Relaxed structures: P3121 GaPO4(0001) on P63/mmc MoTe2(0001)

4 cells of GaPO4(0001) on 7 of MoTe2(0001), with [1-210] along [5-4-10]; the film is strained by −3.1% and −3.1% in the plane and +2.3% along its normal. The learned potential PET-MAD placed the film on the substrate, for up to three pairs of terminations. DFT then relaxed up to 6 Å on each side of the interface, with the rest of the substrate held and the rest of the film rigid, and the same atoms of each slab alone.

The interface (24 Ga, 28 Mo, 96 O, 24 P and 56 Te atoms), relaxed in r2SCAN+rVV10:
228
Lattice="-1.7729 9.2123 0 -7.0916 -6.1415 0 0 0 64" pbc="T T F"
Te -7.097 -2.047 7.617
Te -3.551 -2.047 7.617
Te -5.324 1.024 7.617
Te -1.778 1.024 7.617
Te -7.097 4.094 7.617
Te -3.551 4.094 7.617
Te -1.778 7.165 7.617
Mo -7.099 -4.094 9.407
Mo -5.326 -1.023 9.407
Mo -1.78 -1.023 9.407
Mo -7.099 2.048 9.407
Mo -3.553 2.048 9.407
Mo -5.326 5.119 9.407
Mo -1.78 5.119 9.407
Te -7.098 -2.047 11.201
Te -3.552 -2.047 11.201
Te -5.325 1.023 11.201
Te -1.779 1.023 11.201
Te -7.098 4.094 11.201
Te -3.552 4.094 11.201
Te -1.779 7.165 11.201
Te -7.092 -4.094 14.678
Te -5.319 -1.024 14.678
Te -1.773 -1.024 14.678
Te -7.092 2.047 14.678
Te -3.546 2.047 14.678
Te -5.319 5.118 14.678
Te -1.773 5.118 14.678
Mo -7.092 -2.047 16.474
Mo -3.546 -2.047 16.474
Mo -5.319 1.024 16.474
Mo -1.773 1.024 16.474
Mo -7.092 4.094 16.474
Mo -3.546 4.094 16.474
Mo -1.773 7.165 16.474
Te -7.092 -4.094 18.269
Te -5.319 -1.024 18.269
Te -1.773 -1.024 18.269
Te -7.092 2.047 18.269
Te -3.546 2.047 18.269
Te -5.319 5.118 18.269
Te -1.773 5.118 18.269
Te -7.092 -2.047 21.798
Te -3.546 -2.047 21.798
Te -5.319 1.024 21.798
Te -1.773 1.024 21.798
Te -7.092 4.094 21.798
Te -3.546 4.094 21.798
Te -1.773 7.165 21.798
Mo -7.092 -4.094 23.594
Mo -5.319 -1.024 23.594
Mo -1.773 -1.024 23.594
Mo -7.092 2.047 23.594
Mo -3.546 2.047 23.594
Mo -5.319 5.118 23.594
Mo -1.773 5.118 23.594
Te -7.092 -2.047 25.389
Te -3.546 -2.047 25.389
Te -5.319 1.024 25.389
Te -1.773 1.024 25.389
Te -7.092 4.094 25.389
Te -3.546 4.094 25.389
Te -1.773 7.165 25.389
Te -7.07 -4.038 28.906
Te -5.307 -0.967 28.859
Te -1.763 -0.94 28.878
Te -7.12 2.137 28.877
Te -3.516 2.147 28.892
Te -1.769 5.156 28.891
Te -5.315 5.176 28.969
Mo -5.328 1.101 30.615
Mo -7.071 -1.989 30.685
Mo -3.521 -1.933 30.682
Mo -1.756 1.098 30.698
Mo -7.123 4.147 30.744
Mo -3.509 4.168 30.737
Mo -1.785 7.2 30.665
Te -5.296 -0.9 32.423
Te -7.108 2.038 32.445
Te -7.104 -4.012 32.527
Te -1.74 -0.934 32.484
Te -3.586 2.084 32.451
Te -1.711 5.174 32.506
Te -5.322 5.251 32.5
O -6.79 3.412 34.843
O -6.469 -1.448 35.027
O -2.213 1.664 35.178
Ga -5.043 6.053 35.163
O -3.206 6.186 35.191
O -3.987 -1.529 35.643
O -4.588 3.022 36.011
P -5.475 -1.262 36.085
Ga -3.816 1.381 36.101
P -6.086 3.458 36.13
O -7.032 -4.297 36.39
O -8.07 0.54 36.389
P -1.398 2.106 36.447
P -2.478 6.712 36.485
O -5.281 0.318 36.559
O -5.938 5.013 36.583
O -2.967 8.162 36.703
O -1.763 3.535 36.843
O -5.78 -1.917 37.436
O -6.722 2.81 37.374
O -2.393 1.234 37.491
O -3.144 5.891 37.629
Ga -5.553 -3.665 37.934
Ga -6.633 1.032 37.874
Ga -1.967 -0.444 38.224
Ga -2.798 4.213 38.205
O -6.858 -4.56 38.837
O -3.335 -1.454 38.794
O -7.75 0.001 38.831
O -4.156 3.174 38.786
O -5.39 1.19 39.411
O -4.486 -3.484 39.503
O -0.921 -0.44 39.683
O -1.819 4.147 39.726
P -7.012 -5.477 40.042
P -3.499 -2.416 39.99
P -4.384 2.208 39.969
P -7.907 -0.891 40.051
O -6.619 -1.599 40.411
O -3.073 1.472 40.411
O -7.505 3.007 40.411
O -3.96 6.078 40.411
O -3.94 -1.58 41.222
O -0.394 1.491 41.222
O -4.826 3.026 41.222
O -1.28 6.097 41.222
Ga -5.597 -1.294 41.898
Ga -2.052 1.776 41.898
Ga -6.484 3.312 41.898
Ga -2.938 6.383 41.898
O -5.735 0.389 42.548
O -2.189 3.46 42.548
O -6.621 4.995 42.548
O -3.076 8.066 42.548
O -5.951 -2.205 43.444
O -2.405 0.865 43.444
O -6.837 2.401 43.444
O -3.291 5.471 43.444
P -5.534 -3.642 43.79
P -1.988 -0.571 43.79
P -6.421 0.965 43.79
P -2.875 4.035 43.79
O -6.796 -4.423 44.179
O -3.25 -1.352 44.179
O -7.683 0.183 44.179
O -4.137 3.254 44.179
O -4.572 -3.685 44.982
O -1.026 -0.614 44.982
O -5.459 0.921 44.982
O -1.913 3.992 44.982
Ga -7.045 -5.464 45.663
Ga -3.499 -2.393 45.663
Ga -7.932 -0.858 45.663
Ga -4.386 2.213 45.663
O -6.404 -1.579 46.31
O -2.858 1.491 46.31
O -7.29 3.027 46.31
O -3.744 6.098 46.31
O -4.112 -1.628 47.207
O -0.566 1.442 47.207
O -4.998 2.978 47.207
O -1.453 6.049 47.207
P -5.564 -1.275 47.553
P -2.019 1.796 47.553
P -6.451 3.331 47.553
P -2.905 6.402 47.553
O -5.612 0.208 47.944
O -2.066 3.279 47.944
O -6.498 4.815 47.944
O -2.952 7.885 47.944
O -6.084 -2.083 48.746
O -2.538 0.988 48.746
O -6.971 2.523 48.746
O -3.425 5.594 48.746
Ga -5.504 -3.66 49.425
Ga -1.959 -0.589 49.425
Ga -6.391 0.946 49.425
Ga -2.845 4.017 49.425
O -6.894 -4.621 50.074
O -3.349 -1.55 50.074
O -7.781 -0.015 50.074
O -4.235 3.056 50.074
O -4.531 -3.508 50.966
O -0.985 -0.437 50.966
O -5.418 1.098 50.966
O -1.872 4.169 50.966
P -7.042 -5.502 51.317
P -3.496 -2.431 51.317
P -7.929 -0.896 51.317
P -4.383 2.175 51.317
O -6.63 -1.556 51.819
O -3.1 1.494 51.756
O -7.516 3.05 51.819
O -3.987 6.1 51.756
O -0.468 1.548 52.41
O -1.354 6.154 52.41
O -3.955 -1.563 52.519
O -4.841 3.044 52.519
Ga -5.529 -1.107 53.219
Ga -6.415 3.5 53.219
Ga -2.053 1.752 53.291
Ga -2.94 6.358 53.291
O -4.91 -4.016 53.896
O -5.796 0.59 53.896
O -2.187 3.462 53.896
O -3.073 8.068 53.896
O -2.662 0.728 54.659
O -3.549 5.335 54.659
O -7.274 -4.387 54.794
O -8.16 0.219 54.794
O -6.186 -2.122 54.884
O -7.072 2.484 54.884
P -5.92 -3.675 54.999
P -6.807 0.931 54.999
P -2.224 -0.691 55.084
P -3.11 3.915 55.084
O -3.352 -1.549 55.473
O -4.239 3.057 55.473
Ga -6.758 -5.79 55.923
Ga -7.644 -1.184 55.923
O -1.146 -0.54 56.311
O -2.033 4.067 56.311
O -5.552 -4.293 56.373
O -6.438 0.313 56.373

The strained slab of P3121 GaPO4(0001) alone (24 Ga, 96 O and 24 P atoms), relaxed in r2SCAN+rVV10:
144
Lattice="-1.7729 9.2123 0 -7.0916 -6.1415 0 0 0 34.56" pbc="T T F"
O -5.909 -1.359 6.506
O -6.795 3.247 6.505
O -2.178 1.754 6.802
O -3.065 6.36 6.802
O -3.664 -1.486 7.708
Ga -3.764 1.488 7.728
O -4.55 3.12 7.708
Ga -4.65 6.094 7.728
P -5.219 -1.209 7.772
P -6.105 3.397 7.771
O -6.981 -4.247 8.047
O -7.867 0.358 8.048
P -1.351 2.14 8.069
P -2.237 6.745 8.069
O -5.121 0.369 8.296
O -6.008 4.975 8.297
O -1.708 3.56 8.526
O -2.595 8.165 8.526
O -5.791 -1.855 9.055
O -2.31 1.235 9.108
O -6.677 2.752 9.055
O -3.197 5.842 9.109
Ga -5.628 -3.609 9.572
Ga -6.514 0.998 9.572
Ga -1.881 -0.414 9.871
Ga -2.767 4.193 9.871
O -6.872 -4.534 10.513
O -3.259 -1.415 10.459
O -7.758 0.073 10.513
O -4.145 3.191 10.459
O -4.487 -3.4 11.145
O -5.373 1.206 11.145
O -0.929 -0.393 11.401
O -1.815 4.214 11.401
P -7.008 -5.437 11.731
P -3.486 -2.36 11.664
P -7.894 -0.83 11.731
P -4.372 2.246 11.664
O -6.605 -1.544 12.091
O -3.059 1.526 12.091
O -7.492 3.062 12.091
O -3.946 6.133 12.091
O -3.926 -1.525 12.903
O -0.38 1.546 12.903
O -4.812 3.081 12.903
O -1.267 6.152 12.903
Ga -5.583 -1.24 13.578
Ga -2.038 1.831 13.578
Ga -6.47 3.366 13.578
Ga -2.924 6.437 13.578
O -4.835 -4.163 14.229
O -1.289 -1.092 14.229
O -5.721 0.443 14.229
O -2.175 3.514 14.229
O -5.937 -2.151 15.125
O -2.391 0.92 15.125
O -6.823 2.455 15.125
O -3.277 5.526 15.125
P -5.52 -3.587 15.47
P -1.974 -0.516 15.47
P -6.407 1.019 15.47
P -2.861 4.09 15.47
O -6.782 -4.368 15.859
O -3.236 -1.298 15.859
O -7.669 0.238 15.859
O -4.123 3.309 15.859
O -4.558 -3.63 16.662
O -1.012 -0.56 16.662
O -5.445 0.976 16.662
O -1.899 4.046 16.662
Ga -7.031 -5.409 17.344
Ga -3.486 -2.338 17.344
Ga -7.918 -0.803 17.344
Ga -4.372 2.268 17.344
O -6.39 -1.525 17.99
O -2.844 1.546 17.99
O -7.276 3.082 17.99
O -3.73 6.152 17.99
O -4.098 -1.574 18.888
O -0.552 1.497 18.888
O -4.984 3.032 18.888
O -1.439 6.103 18.888
P -5.551 -1.22 19.234
P -2.005 1.851 19.234
P -6.437 3.386 19.234
P -2.891 6.457 19.234
O -5.598 0.263 19.624
O -2.052 3.334 19.624
O -6.484 4.869 19.624
O -2.938 7.94 19.624
O -6.07 -2.029 20.427
O -2.525 1.042 20.427
O -6.957 2.577 20.427
O -3.411 5.648 20.427
Ga -5.49 -3.605 21.106
Ga -1.945 -0.535 21.106
Ga -6.377 1.001 21.106
Ga -2.831 4.072 21.106
O -6.881 -4.566 21.754
O -3.335 -1.495 21.754
O -7.767 0.04 21.754
O -4.221 3.111 21.754
O -4.517 -3.453 22.647
O -0.971 -0.382 22.647
O -5.404 1.153 22.647
O -1.858 4.224 22.647
P -7.028 -5.447 22.997
P -3.482 -2.376 22.997
P -7.915 -0.841 22.997
P -4.369 2.23 22.997
O -3.086 1.549 23.436
O -3.973 6.155 23.436
O -6.616 -1.501 23.5
O -7.502 3.105 23.5
O -0.454 1.603 24.091
O -1.34 6.209 24.091
O -3.941 -1.508 24.2
O -4.827 3.098 24.2
Ga -5.515 -1.052 24.9
Ga -6.401 3.554 24.9
Ga -2.039 1.807 24.972
Ga -2.926 6.413 24.972
O -4.896 -3.961 25.576
O -1.286 -1.09 25.576
O -5.782 0.645 25.576
O -2.173 3.516 25.576
O -2.648 0.783 26.34
O -3.535 5.389 26.34
O -7.26 -4.332 26.475
O -8.146 0.274 26.475
O -6.172 -2.068 26.565
O -7.058 2.539 26.565
P -5.906 -3.62 26.679
P -6.793 0.986 26.679
P -2.21 -0.636 26.764
P -3.096 3.97 26.764
O -3.338 -1.494 27.153
O -4.225 3.112 27.153
Ga -6.744 -5.736 27.604
Ga -7.63 -1.129 27.604
O -1.133 -0.485 27.992
O -2.019 4.121 27.992
O -5.538 -4.238 28.053
O -6.424 0.368 28.053
